Relaxed point defects in BiGaO3 (R3c)

Each is one defect in a periodic cell, named by the atoms that it adds and removes. Nearby atoms may have rearranged, and its site needn't be the most stable one. Unless it was free, the lattice is the bulk crystal's, which may come from another functional.

O in place of one Bi atom (Bi11Ga12O37, charge -4, atomic moments summing to 0.9 μB), loosely relaxed in r2SCAN:
60
Lattice="5.5283 -6.3835 -4.5817 -2.7641 7.9794 -4.5817 5.5283 6.3835 4.5817" pbc="T T T"
O 3.792 1.74 -7.839
O 4.537 3.425 -6.932
Ga 2.661 1.534 -6.289
O 5.126 -1.571 -5.275
O 4.346 1.052 -5.268
O 2.46 3.246 -5.264
O 1.615 5.815 -5.255
O 4.249 5.333 -5.224
O 7.168 5.73 -5.222
Bi 5.431 3.167 -4.701
Ga 5.516 -0.041 -3.945
Ga 8.233 4.739 -3.871
Ga 2.714 4.813 -3.864
O 3.868 -0.626 -3.067
O 6.789 -1.189 -2.99
O 0.393 1.68 -2.952
O 1.119 4.19 -2.99
O 3.085 6.468 -2.962
O 1.254 8.421 -3.011
O 3.859 8.964 -3.005
O 5.65 1.572 -2.901
O 3.996 3.713 -2.935
O 6.649 4.083 -2.937
O 6.57 8.417 -2.68
O 8.527 5.951 -2.461
Bi -0.314 6.445 -2.485
Bi 5.569 -3.154 -2.354
Bi 2.822 1.558 -2.397
Bi 8.233 1.626 -2.339
Bi 5.495 6.428 -2.343
Ga 2.717 -1.623 -1.606
Ga 8.399 -1.569 -1.554
Ga -0.014 3.116 -1.576
Ga 5.498 3.205 -1.595
Ga 2.692 7.951 -1.612
O 2.694 0.097 -0.782
O 7.922 0.06 -0.666
O 9.634 2.145 -0.691
O 4.352 7.402 -0.699
O 2.407 9.613 -0.695
O 4.217 2.133 -0.641
O 1.634 2.646 -0.642
O 7.033 2.574 -0.635
O 5.175 4.863 -0.611
O 6.979 6.825 -0.575
O 1.449 6.875 -0.621
O 4.308 11.635 -0.522
Bi 8.285 4.739 -0.163
Bi 5.465 0.067 -0.102
Bi 2.8 4.833 -0.095
Bi 5.558 9.569 -0.102
Ga 2.664 1.509 0.634
Ga 8.332 1.525 0.714
Ga 5.539 6.393 0.771
O 3.359 3.518 1.547
O 3.852 6.003 1.606
O 4.038 9.897 1.551
O 8.507 3.22 1.659
O 6.757 5.235 1.687
Bi 5.552 3.214 2.242

Ga in place of one O atom (Bi12Ga13O35, charge +1), loosely relaxed in r2SCAN:
60
Lattice="5.5283 -6.3835 -4.5817 -2.7641 7.9794 -4.5817 5.5283 6.3835 4.5817" pbc="T T T"
O 3.097 0.25 -7.408
O 3.954 2.741 -7.399
Ga 2.759 1.642 -6.11
O 4.979 -1.587 -5.335
O 4.267 5.225 -5.256
O 4.388 1.018 -5.193
O 1.673 5.828 -5.211
O 7.194 6.181 -5.157
O 2.526 3.289 -5.149
Bi 5.177 3.142 -4.736
Bi 0.09 3.24 -4.668
Bi 5.523 -6.143 -4.627
Ga 5.543 -0.071 -3.88
Ga 8.318 5.227 -3.913
Ga 2.747 4.818 -3.834
O 6.821 4.069 -3.239
O 6.832 -1.242 -2.985
O 3.195 6.447 -2.97
O 2.995 -3.054 -2.918
O 3.958 -0.593 -2.932
O 5.834 1.578 -2.894
O 0.257 1.783 -2.947
O 4.071 3.67 -2.943
O 1.095 4.263 -2.946
O 1.289 8.365 -2.85
O 6.813 8.568 -2.937
O 3.869 9.044 -2.913
Bi 5.526 -3.134 -2.364
Bi -0.053 6.313 -2.384
Bi 2.752 1.487 -2.297
Bi 8.215 1.454 -2.281
Bi 5.612 6.414 -2.342
Bi 2.803 11.115 -2.249
Ga 5.541 3.142 -1.6
Ga 2.712 7.661 -1.554
Ga 8.323 -1.614 -1.543
Ga 2.814 -1.546 -1.541
Ga -0.002 3.161 -1.545
O 7.137 2.6 -0.67
O 5.395 4.854 -0.733
O 1.452 6.444 -0.73
O 4.456 7.342 -0.721
O 7.867 0.024 -0.616
O 2.571 0.121 -0.565
O 4.222 2.134 -0.602
O 9.739 2.078 -0.628
O 1.569 2.606 -0.593
O 7.006 6.966 -0.62
O 4.361 11.791 -0.55
Bi 5.516 0.067 -0.04
Bi 2.867 4.632 -0.042
Bi 8.171 4.826 -0.013
Ga 2.441 9.385 -0.025
Ga 5.519 6.437 0.742
Ga 2.816 1.563 0.818
Ga 8.229 1.656 0.771
O 3.864 10.032 1.309
O 3.897 5.818 1.595
O 3.194 3.228 1.74
O 6.903 5.577 1.729

Ga in place of one O atom (Bi12Ga13O35, charge +3), loosely relaxed in r2SCAN:
60
Lattice="5.5283 -6.3835 -4.5817 -2.7641 7.9794 -4.5817 5.5283 6.3835 4.5817" pbc="T T T"
O 3.076 0.199 -7.473
O 3.933 2.727 -7.487
Ga 2.632 1.564 -6.122
O 4.187 5.36 -5.258
O 5.123 -1.504 -5.208
O 4.299 1.027 -5.225
O 2.632 3.289 -5.201
O 1.608 5.859 -5.187
Bi 4.848 3.248 -4.987
Bi 5.55 -6.242 -4.556
Ga 7.344 2.619 -4.183
Ga 5.542 -0.011 -3.857
Ga 2.676 4.873 -3.787
Ga 8.368 5.008 -3.805
O 5.999 1.699 -3.076
O 4.056 3.689 -2.992
O 6.855 4.109 -3.003
O 1.294 8.407 -2.964
O 3.051 -3.063 -2.877
O 6.836 -1.129 -2.935
O 3.922 -0.554 -2.921
O 0.225 1.681 -2.85
O 1.122 4.246 -2.909
O 3.174 6.48 -2.918
O 6.783 8.496 -2.829
O 3.848 9.046 -2.835
Bi 5.453 -3.014 -2.401
Bi 2.754 1.57 -2.33
Bi 5.518 6.309 -2.31
Bi -0.021 6.398 -2.342
Bi 8.572 1.43 -2.081
Ga 5.613 3.127 -1.646
Ga 2.783 7.892 -1.602
Ga 8.359 -1.657 -1.539
Ga 2.744 -1.59 -1.501
Ga 0.063 3.246 -1.521
O 4.294 2.002 -0.735
O 5.271 4.774 -0.673
O 1.457 6.732 -0.71
O 4.412 7.37 -0.655
O 1.687 12.054 -0.684
O 2.385 0.094 -0.633
O 7.169 2.494 -0.6
O 1.677 2.669 -0.641
O 7.002 6.819 -0.558
O 4.227 11.55 -0.642
O 8.137 -0.016 -0.524
O 9.866 2.161 -0.483
Bi 5.564 0.068 -0.054
Bi 2.797 4.757 -0.048
Bi 8.294 4.782 -0.037
Bi 5.481 9.579 0.009
Ga 2.799 1.599 0.731
Ga 5.548 6.41 0.735
Ga 8.243 1.615 0.91
O 3.143 3.261 1.632
O 4.044 10.095 1.592
O 6.783 5.262 1.703
O 3.994 5.738 1.683
Bi 5.564 3.38 2.117

Ga in place of one O atom (Bi12Ga13O35, charge +5), loosely relaxed in r2SCAN:
60
Lattice="5.5283 -6.3835 -4.5817 -2.7641 7.9794 -4.5817 5.5283 6.3835 4.5817" pbc="T T T"
O 3.179 0.078 -7.449
O 4.1 2.704 -7.408
Ga 2.604 1.485 -6.053
O 5.268 -1.414 -5.276
O 4.257 5.374 -5.291
O 2.583 3.277 -5.202
O 1.674 5.856 -5.155
O 4.42 -4.134 -5.055
O 4.269 1.035 -5.145
Bi 4.77 3.293 -4.977
Ga 8.215 4.993 -3.963
Ga 7.085 2.386 -3.922
Ga 5.502 -0.045 -3.807
Ga 2.518 4.822 -3.717
O 3.952 3.716 -2.974
O 0.83 4.277 -3.014
O 6.844 -1.118 -2.94
O 6.963 4.021 -2.897
O 1.449 8.547 -2.902
O 3.057 -3.117 -2.76
O 3.945 -0.631 -2.839
O 5.784 1.635 -2.832
O 3.095 6.395 -2.84
O 6.892 8.446 -2.822
O 4.029 8.907 -2.848
Bi 5.461 -2.983 -2.382
Bi 2.952 1.541 -2.298
Bi 5.416 6.231 -2.324
Bi -0.073 6.552 -2.313
Bi 8.751 1.448 -2.077
Ga 8.384 -1.609 -1.574
Ga 2.87 7.938 -1.639
Ga 5.679 3.092 -1.478
Ga 0.247 3.271 -1.456
Ga 2.788 -1.579 -1.415
O 4.339 1.963 -0.664
O 1.815 2.7 -0.654
O 4.435 7.293 -0.677
O 1.727 12.182 -0.746
O 2.462 0.096 -0.558
O 5.213 4.741 -0.64
O 8.239 0.063 -0.55
O 6.976 6.757 -0.524
O 1.494 7.215 -0.461
O 4.336 11.612 -0.461
O 7.211 2.597 -0.431
O 2.959 9.537 -0.3
Bi 5.43 9.556 -0.249
Bi 2.832 4.834 -0.057
Bi 5.63 0.023 -0.023
Bi 8.246 4.731 0.03
Bi 0.137 0.143 0.098
Ga 2.908 1.649 0.767
Ga 5.561 6.44 0.751
Ga 8.342 1.586 0.901
O 3.297 3.378 1.561
O 6.757 5.247 1.733
O 3.959 5.887 1.682
O 5.421 8.248 1.675
Bi 5.644 3.295 2.14

Ga in place of one O atom (Bi12Ga13O35, charge -1), loosely relaxed in r2SCAN:
60
Lattice="5.5283 -6.3835 -4.5817 -2.7641 7.9794 -4.5817 5.5283 6.3835 4.5817" pbc="T T T"
O 3.104 0.065 -7.457
O 3.872 2.684 -7.401
Ga 2.769 1.641 -6.144
O 5.009 -1.636 -5.304
O 4.416 0.926 -5.245
O 1.612 5.844 -5.157
O 2.337 3.271 -5.14
O 4.192 5.251 -5.149
O 7.012 6.032 -4.907
Bi 2.767 -1.512 -4.613
Bi 5.084 3.062 -4.496
Ga 8.189 4.874 -3.878
Ga 5.616 -0.126 -3.832
Ga 2.689 4.829 -3.74
O 3.978 9.197 -3.054
O 0.395 1.785 -2.961
O 0.972 4.283 -2.976
O 6.821 8.456 -2.983
O 3.044 -3.079 -2.935
O 6.84 -1.239 -2.878
O 4.031 -0.612 -2.91
O 5.861 1.563 -2.858
O 6.566 4.203 -2.943
O 3.096 6.544 -2.905
O 1.189 8.53 -2.876
Bi 8.26 1.505 -2.412
O 3.724 3.943 -2.391
Bi -0.073 6.321 -2.377
Bi 5.52 -3.113 -2.263
Bi 2.844 1.614 -2.281
Bi 5.673 6.309 -2.327
Ga 0.011 3.148 -1.579
Ga 8.3 -1.641 -1.516
Ga 2.824 -1.505 -1.512
Ga 5.635 3.204 -1.503
Ga 2.851 7.488 -1.24
Ga 1.764 9.45 -1.175
O 7.31 2.664 -0.768
O 7.889 0.078 -0.679
O 9.824 1.962 -0.714
O 1.451 6.322 -0.671
O 7.073 6.919 -0.661
O 2.582 0.174 -0.575
O 1.645 2.673 -0.606
O 4.242 11.762 -0.648
O 4.334 2.186 -0.529
O 5.482 4.854 -0.525
O 4.539 7.253 -0.535
Bi 2.999 4.544 -0.059
Bi 5.479 9.583 -0.104
Bi 5.544 0.091 0.05
Ga 8.363 1.636 0.641
Ga 2.681 1.596 0.817
Ga 5.595 6.397 0.839
O 3.853 9.979 1.45
O 3.117 3.234 1.744
O 7.029 5.618 1.776
O 4.05 5.792 1.816
Bi 5.802 3.242 2.051
Bi 5.457 6.339 4.504

Ga in place of one O atom (Bi12Ga13O35, charge -3), loosely relaxed in r2SCAN:
60
Lattice="5.5283 -6.3835 -4.5817 -2.7641 7.9794 -4.5817 5.5283 6.3835 4.5817" pbc="T T T"
O 2.936 0.176 -7.466
O 4 2.645 -7.406
Ga 2.781 1.645 -6.091
O 4.327 5.25 -5.274
O 4.374 0.928 -5.195
O 1.691 5.796 -5.226
O 7.148 6.1 -5.194
O 2.533 3.282 -5.143
O 5.107 -1.619 -5.04
Bi 2.749 -1.498 -4.586
Bi 5.355 3.111 -4.637
Ga 5.603 -0.102 -3.847
Ga 2.722 4.718 -3.804
Ga 8.118 4.923 -3.732
O 3.921 9.081 -3.162
O 3.235 6.413 -3.052
O 1.259 8.133 -3.088
O 3.008 -3.023 -2.946
O 6.852 -1.254 -2.922
O 5.937 1.587 -2.924
O 6.41 4.376 -2.855
O 6.85 8.619 -2.935
O 3.995 -0.526 -2.845
O 1.141 4.293 -2.833
O 3.856 3.67 -2.642
Bi 8.329 1.671 -2.439
Bi -0.135 6.163 -2.382
Bi 5.601 6.492 -2.405
Bi 5.582 -3.205 -2.303
Bi 2.692 1.55 -2.348
Ga 2.664 7.599 -1.667
Ga 8.318 -1.539 -1.593
Ga 2.843 -1.535 -1.527
Ga 0.008 3.201 -1.511
Ga 5.531 3.231 -1.527
O 7.251 2.749 -0.773
O 7.955 0.137 -0.715
O 1.448 6.438 -0.749
O 4.395 7.195 -0.727
O 2.492 0.152 -0.63
O 4.328 2.015 -0.621
O 9.811 2.056 -0.601
O 1.616 2.591 -0.622
O 6.994 6.956 -0.648
O 5.3 4.817 -0.496
Ga 2.437 9.478 -0.489
O 4.368 11.883 -0.505
Bi 5.585 0.009 -0.172
Bi 2.931 4.64 -0.12
Bi 5.168 9.664 -0.086
Ga 8.307 1.686 0.647
Ga 5.515 6.413 0.715
Ga 2.846 1.486 0.776
O 3.238 3.175 1.639
O 3.868 5.843 1.597
O 5.664 8.141 1.63
O 6.952 5.636 1.713
O 4.105 10.348 1.891
Bi 5.569 3.197 2.204
Bi 5.508 6.45 4.524

Ga in place of one O atom (Bi12Ga13O35, charge +2, atomic moments summing to 0.8 μB), loosely relaxed in r2SCAN:
60
Lattice="5.5283 -6.3835 -4.5817 -2.7641 7.9794 -4.5817 5.5283 6.3835 4.5817" pbc="T T T"
O 3.857 2.747 -7.563
O 3.105 0.226 -7.471
Ga 2.625 1.587 -6.119
O 5.182 -1.484 -5.159
O 4.328 1.07 -5.215
O 2.393 3.322 -5.239
Bi 4.916 3.281 -5.185
O 4.135 5.445 -5.22
O 7.153 5.64 -5.228
O 1.565 5.905 -5.157
Bi 5.504 -6.261 -4.587
Ga 7.26 2.677 -4.227
Ga 5.562 0.003 -3.83
Ga 2.72 4.826 -3.813
Ga 8.397 5.004 -3.749
O 4.127 3.636 -3.099
O 6.111 1.645 -2.971
O 1.25 8.409 -2.973
O 6.87 -1.123 -2.936
O 3.929 -0.537 -2.908
O 0.235 1.67 -2.873
O 6.943 4.119 -2.878
O 1.171 4.24 -2.9
O 3.154 6.456 -2.904
O 3.058 -3.088 -2.839
O 6.744 8.436 -2.847
O 3.823 9.047 -2.822
Bi 5.403 -3.032 -2.382
Bi 2.782 1.591 -2.379
Bi 5.527 6.248 -2.337
Bi 0.002 6.368 -2.33
Bi 8.564 1.498 -2.098
Ga 5.628 3.097 -1.653
Ga 2.827 7.884 -1.573
Ga 2.716 -1.575 -1.5
Ga 8.322 -1.615 -1.539
Ga 0.076 3.263 -1.513
O 4.295 1.982 -0.763
O 2.339 0.115 -0.674
O 1.712 2.693 -0.676
O 5.262 4.732 -0.688
O 1.478 6.766 -0.693
O 4.449 7.296 -0.673
O 7.211 2.542 -0.559
O 7.027 6.773 -0.58
O 4.19 11.585 -0.621
O 8.13 0.027 -0.534
O 9.905 2.169 -0.456
Bi 5.535 -0.002 -0.044
Bi 2.796 4.765 -0.039
Bi 8.303 4.756 -0.046
Bi 5.476 9.575 0.007
Ga 2.765 1.587 0.678
Ga 5.56 6.392 0.726
Ga 8.22 1.591 0.912
O 3.117 3.227 1.646
O 6.789 5.224 1.675
O 4.016 5.714 1.694
O 4.132 10.187 1.718
Bi 5.521 3.373 2.142

Ga in place of one O atom (Bi12Ga13O35, charge +4, atomic moments summing to 0.9 μB), loosely relaxed in r2SCAN:
60
Lattice="5.5283 -6.3835 -4.5817 -2.7641 7.9794 -4.5817 5.5283 6.3835 4.5817" pbc="T T T"
O 3.999 2.675 -7.534
O 3.198 0.074 -7.445
Ga 2.624 1.511 -6.076
O 5.261 -1.415 -5.279
O 7.154 5.685 -5.286
O 4.309 1.111 -5.152
O 2.376 3.288 -5.213
Bi 4.846 3.384 -5.18
O 4.178 5.536 -5.158
O 4.465 -4.148 -5.053
O 1.62 5.896 -5.138
Bi 2.861 7.966 -4.586
Ga 6.944 2.481 -3.988
Ga 8.237 4.972 -3.929
Ga 5.527 -0.034 -3.797
Ga 2.589 4.815 -3.752
O 4.03 3.671 -3.075
O 0.871 4.29 -3.012
O 6.85 -1.139 -2.946
O 3.95 -0.613 -2.866
O 6.851 8.378 -2.851
O 1.402 8.572 -2.875
O 3.062 6.387 -2.79
O 4 8.912 -2.826
O 3.095 -3.143 -2.743
O 5.934 1.545 -2.697
O 7.099 4.016 -2.733
Bi 5.405 -2.987 -2.353
Bi 2.986 1.588 -2.352
Bi 5.441 6.198 -2.32
Bi -0.038 6.544 -2.314
Bi 8.722 1.489 -2.09
Ga 8.336 -1.572 -1.556
Ga 2.886 7.937 -1.576
Ga 5.703 3.073 -1.459
Ga 0.265 3.268 -1.462
Ga 2.751 -1.554 -1.446
O 4.336 1.965 -0.672
O 1.861 2.745 -0.695
O 4.481 7.267 -0.673
O 2.426 0.129 -0.615
O 8.205 0.099 -0.569
O 5.226 4.721 -0.638
O 7.018 6.734 -0.534
O 4.295 11.634 -0.499
O 7.224 2.605 -0.374
O 1.508 7.165 -0.439
O 2.952 9.521 -0.27
Bi 5.519 9.57 -0.238
Bi 0.099 0.097 0.034
Bi 8.246 4.725 0.006
Bi 2.842 4.85 -0.028
Ga 2.869 1.642 0.711
Ga 5.581 6.434 0.765
Ga 8.328 1.568 0.908
O 3.237 3.351 1.595
O 6.764 5.21 1.716
O 3.977 5.881 1.715
O 5.511 8.233 1.665
Bi 5.603 3.252 2.171

Ga in place of one O atom (Bi12Ga13O35, charge -2, atomic moments summing to 0.8 μB), loosely relaxed in r2SCAN:
60
Lattice="5.5283 -6.3835 -4.5817 -2.7641 7.9794 -4.5817 5.5283 6.3835 4.5817" pbc="T T T"
O 3.065 0.099 -7.447
O 3.92 2.695 -7.366
Ga 2.774 1.646 -6.129
O 5.059 -1.646 -5.178
O 4.422 0.922 -5.244
O 4.199 5.245 -5.198
O 1.611 5.818 -5.178
O 2.334 3.265 -5.13
O 6.937 6.125 -4.856
Bi 2.779 -1.518 -4.62
Bi 5.178 3.059 -4.566
Ga 5.611 -0.136 -3.851
Ga 2.723 4.776 -3.77
Ga 8.188 4.887 -3.818
O 3.938 9.16 -3.111
O 3.022 -3.081 -2.96
O 0.391 1.765 -2.954
O 3.164 6.492 -2.963
O 1.181 8.297 -2.964
O 6.829 8.51 -2.978
O 6.844 -1.254 -2.899
O 4.027 -0.611 -2.897
O 5.863 1.564 -2.884
O 1.038 4.279 -2.95
O 6.495 4.268 -2.858
Bi 8.264 1.545 -2.427
O 3.741 3.852 -2.421
Bi -0.062 6.31 -2.402
Bi 5.518 -3.141 -2.289
Bi 2.748 1.584 -2.322
Bi 5.662 6.354 -2.347
Ga -0.015 3.17 -1.563
Ga 8.297 -1.611 -1.538
Ga 2.813 -1.513 -1.531
Ga 5.584 3.212 -1.501
Ga 2.811 7.528 -1.405
O 7.298 2.701 -0.781
Ga 2.079 9.535 -0.759
O 7.86 0.12 -0.722
O 9.816 1.95 -0.702
O 1.461 6.368 -0.71
O 7.058 6.928 -0.656
O 2.561 0.183 -0.618
O 1.639 2.654 -0.613
O 4.488 7.275 -0.552
O 4.265 11.825 -0.628
O 4.361 2.143 -0.486
O 5.394 4.858 -0.5
Bi 2.968 4.548 -0.093
Bi 5.422 9.617 -0.069
Bi 5.495 0.05 -0.035
Ga 8.332 1.635 0.62
Ga 2.751 1.548 0.832
Ga 5.562 6.388 0.798
O 3.171 3.22 1.72
O 7.014 5.616 1.737
O 3.994 10.062 1.666
O 4.02 5.809 1.805
Bi 5.729 3.167 2.056
Bi 5.445 6.344 4.501

Ga in place of one Bi atom (Bi11Ga13O36, charge -2), loosely relaxed in r2SCAN:
60
Lattice="5.5283 -6.3835 -4.5817 -2.7641 7.9794 -4.5817 5.5283 6.3835 4.5817" pbc="T T T"
O 3.124 0.011 -7.379
O 3.922 2.676 -7.426
Bi 2.79 4.728 -6.911
Ga 2.776 1.59 -6.174
O 5.218 -1.505 -5.248
O 4.41 1.057 -5.212
O 2.442 3.266 -5.196
O 4.232 5.258 -5.239
O 7.055 5.63 -5.216
O 1.615 5.804 -5.226
Bi 5.557 3.225 -4.624
Ga 5.537 0.008 -3.849
Ga 2.756 4.793 -3.84
Ga 8.305 4.833 -3.823
O 3.92 -0.583 -2.964
O 3.088 6.478 -2.95
O 3.067 -3.122 -2.91
O 6.812 -1.131 -2.942
O 0.327 1.684 -2.947
O 5.841 1.678 -2.927
O 4.063 3.69 -2.938
O 1.139 4.227 -2.937
O 6.701 4.195 -2.911
O 1.283 8.486 -2.919
O 3.889 9.007 -2.943
O 6.73 8.459 -2.786
Bi 2.781 1.573 -2.312
Bi 8.296 1.623 -2.295
Bi -0.071 6.389 -2.339
Bi 5.603 6.446 -2.314
Ga 0 3.165 -1.554
Ga 5.522 3.214 -1.552
Ga 2.771 7.958 -1.557
Ga 2.747 -1.601 -1.539
Ga 8.311 -1.581 -1.535
O 2.626 0.094 -0.651
O 1.625 2.636 -0.655
O 4.405 7.409 -0.651
O 7.943 0.085 -0.636
O 4.236 2.12 -0.639
O 9.663 2.222 -0.628
O 7.101 2.613 -0.625
O 5.208 4.881 -0.626
O 1.492 6.847 -0.64
O 7.03 6.845 -0.602
O 2.48 9.614 -0.628
O 4.242 11.625 -0.629
Bi 5.537 9.57 -0.052
Ga -0.004 0.026 -0.008
Bi 5.465 0.028 -0.039
Bi 8.297 4.736 -0.04
Bi 2.772 4.786 -0.038
Ga 2.703 1.575 0.745
Ga 8.314 1.558 0.764
Ga 5.544 6.367 0.776
O 3.074 3.278 1.62
O 3.9 5.809 1.64
O 4.061 10.038 1.627
O 6.833 5.242 1.654
Bi 5.516 3.183 2.283

Ga in place of one Bi atom (Bi11Ga13O36, charge -1, atomic moments summing to 0.8 μB), loosely relaxed in r2SCAN:
60
Lattice="5.5283 -6.3835 -4.5817 -2.7641 7.9794 -4.5817 5.5283 6.3835 4.5817" pbc="T T T"
Ga 2.739 1.617 -8.859
O 3.112 0.107 -7.504
O 3.858 2.646 -7.517
Ga 2.771 1.595 -6.109
O 5.208 -1.529 -5.225
O 4.4 1.038 -5.223
O 2.437 3.281 -5.22
O 4.244 5.266 -5.223
O 1.61 5.82 -5.223
O 7.148 5.791 -5.226
Bi 5.546 3.21 -4.614
Ga 5.532 0.006 -3.841
Ga 2.765 4.786 -3.838
Ga 8.297 4.837 -3.846
O 3.109 -3.128 -2.94
O 6.813 -1.128 -2.942
O 3.914 -0.565 -2.938
O 0.331 1.681 -2.935
O 5.87 1.69 -2.939
O 4.062 3.674 -2.934
O 1.142 4.225 -2.94
O 6.678 4.249 -2.936
O 3.086 6.468 -2.937
O 1.252 8.438 -2.928
O 6.802 8.412 -2.917
O 3.898 9.008 -2.944
Bi 5.534 -3.183 -2.328
Bi 2.756 1.571 -2.305
Bi 8.342 1.59 -2.311
Bi -0.002 6.37 -2.326
Bi 5.537 6.392 -2.31
Ga 5.536 3.19 -1.552
Ga 2.762 7.973 -1.555
Ga 2.739 -1.581 -1.527
Ga 8.319 -1.584 -1.527
Ga 0.001 3.153 -1.528
O 7.165 2.646 -0.65
O 2.457 0.101 -0.648
O 7.904 0.086 -0.647
O 9.768 2.047 -0.635
O 4.259 2.064 -0.642
O 1.652 2.669 -0.645
O 5.216 4.863 -0.627
O 1.481 6.847 -0.641
O 7.013 6.848 -0.624
O 4.385 7.416 -0.636
O 2.433 9.644 -0.643
O 4.264 11.598 -0.641
Bi 5.505 0.011 -0.038
Bi 2.76 4.783 -0.041
Bi 8.295 4.759 -0.033
Bi 5.521 9.581 -0.034
Ga 2.715 1.571 0.738
Ga 8.313 1.565 0.735
Ga 5.532 6.373 0.774
O 3.078 3.264 1.64
O 6.831 5.235 1.643
O 3.903 5.81 1.649
O 4.049 10.057 1.647
Bi 5.507 3.207 2.271

Bi in place of one O atom (Bi13Ga12O35, charge +1), loosely relaxed in r2SCAN:
60
Lattice="5.5283 -6.3835 -4.5817 -2.7641 7.9794 -4.5817 5.5283 6.3835 4.5817" pbc="T T T"
O 3.192 0.162 -7.448
O 3.881 2.74 -7.339
Ga 2.727 1.635 -6.174
O 5.065 -1.636 -5.284
O 4.355 0.861 -5.186
O 4.18 5.237 -5.169
O 1.597 5.804 -5.153
O 2.361 3.224 -5.092
O 6.99 6.067 -4.817
Bi 2.861 -1.45 -4.665
Bi 4.837 3.011 -4.469
Ga 5.614 -0.107 -3.795
Ga 8.279 4.997 -3.772
Ga 2.641 4.865 -3.748
O 3.961 9.144 -3.058
O 0.392 1.778 -2.961
O 6.828 8.439 -2.981
O 6.838 -1.245 -2.874
O 4.023 -0.673 -2.893
O 5.792 1.592 -2.85
O 6.635 4.221 -2.942
O 0.986 4.282 -2.946
O 3.09 6.539 -2.95
O 1.187 8.518 -2.906
O 3.803 3.906 -2.523
Bi 8.256 1.527 -2.382
Bi 5.687 6.277 -2.388
Bi 5.558 -3.091 -2.282
Bi -0.031 6.331 -2.323
Bi 2.792 1.601 -2.237
Ga 0.006 3.146 -1.579
Ga 8.324 -1.644 -1.495
Ga 2.838 -1.504 -1.474
Ga 5.623 3.202 -1.534
Ga 2.904 7.398 -1.303
Bi 1.816 9.604 -1.106
O 7.891 0.074 -0.686
O 9.789 1.977 -0.718
O 7.257 2.642 -0.731
O 7.067 6.859 -0.695
O 4.186 11.785 -0.674
O 2.554 0.154 -0.559
O 1.623 2.638 -0.604
O 1.47 6.406 -0.617
O 4.301 2.197 -0.535
O 5.412 4.83 -0.51
O 4.553 7.317 -0.55
Bi 5.506 9.593 -0.099
Bi 5.555 0.132 -0.003
Bi 2.998 4.54 0.009
Ga 8.364 1.587 0.649
Ga 2.655 1.6 0.813
Ga 5.592 6.424 0.793
O 3.869 9.999 1.458
O 8.408 3.284 1.655
O 3.103 3.231 1.758
Bi 6.067 3.377 1.814
O 6.985 5.572 1.76
O 4.041 5.773 1.784
Bi 5.468 6.359 4.474

Bi in place of one O atom (Bi13Ga12O35, charge +3), loosely relaxed in r2SCAN:
60
Lattice="5.5283 -6.3835 -4.5817 -2.7641 7.9794 -4.5817 5.5283 6.3835 4.5817" pbc="T T T"
O 3.038 0.251 -7.476
O 3.966 2.785 -7.493
Ga 2.582 1.571 -6.086
O 5.163 -1.408 -5.268
O 4.133 5.266 -5.289
O 7.128 5.648 -5.258
O 4.256 1.038 -5.24
O 2.563 3.247 -5.165
O 1.55 5.831 -5.177
Bi 4.889 3.211 -4.875
O 4.621 -3.974 -4.772
Bi -0.038 3.289 -4.585
Bi 7.668 2.344 -4.023
Ga 5.499 -0.055 -3.863
Ga 2.645 4.848 -3.846
Ga 8.283 5.082 -3.825
O 5.717 1.697 -3.068
O 6.84 -1.137 -2.97
O 3.206 6.446 -3.044
O 1.266 8.36 -3.005
O 3.937 -0.627 -2.903
O 0.268 1.748 -2.891
O 3.972 3.727 -2.941
O 6.766 4.167 -2.932
O 1.063 4.305 -2.923
O 3.735 9.083 -2.915
O 2.973 -3.074 -2.822
O 6.748 8.521 -2.825
Bi 5.407 -3.106 -2.459
Bi 2.844 1.607 -2.356
Bi 5.52 6.281 -2.353
Bi -0.092 6.473 -2.373
Ga 2.776 7.818 -1.871
Bi 8.924 1.256 -1.819
Ga 5.668 3.114 -1.588
Ga 8.264 -1.732 -1.539
Ga 2.722 -1.564 -1.497
Ga 0.179 3.315 -1.471
O 4.348 2.001 -0.709
O 1.815 2.72 -0.694
O 5.267 4.768 -0.657
O 1.461 6.85 -0.739
O 4.311 7.409 -0.684
O 2.387 0.131 -0.625
O 7.292 2.484 -0.608
O 6.954 6.797 -0.598
O 4.172 11.642 -0.619
O 7.94 -0.175 -0.417
Bi 5.581 -0.006 -0.222
Bi 2.85 4.8 -0.079
Bi 8.307 4.726 -0.031
Bi 0.116 0.235 0.055
Ga 2.863 1.625 0.716
Ga 5.578 6.451 0.709
Ga 8.155 1.614 1.005
O 3.943 10.119 1.522
O 3.153 3.284 1.598
O 4.07 5.652 1.642
O 6.812 5.314 1.686
Bi 5.52 3.482 2.109
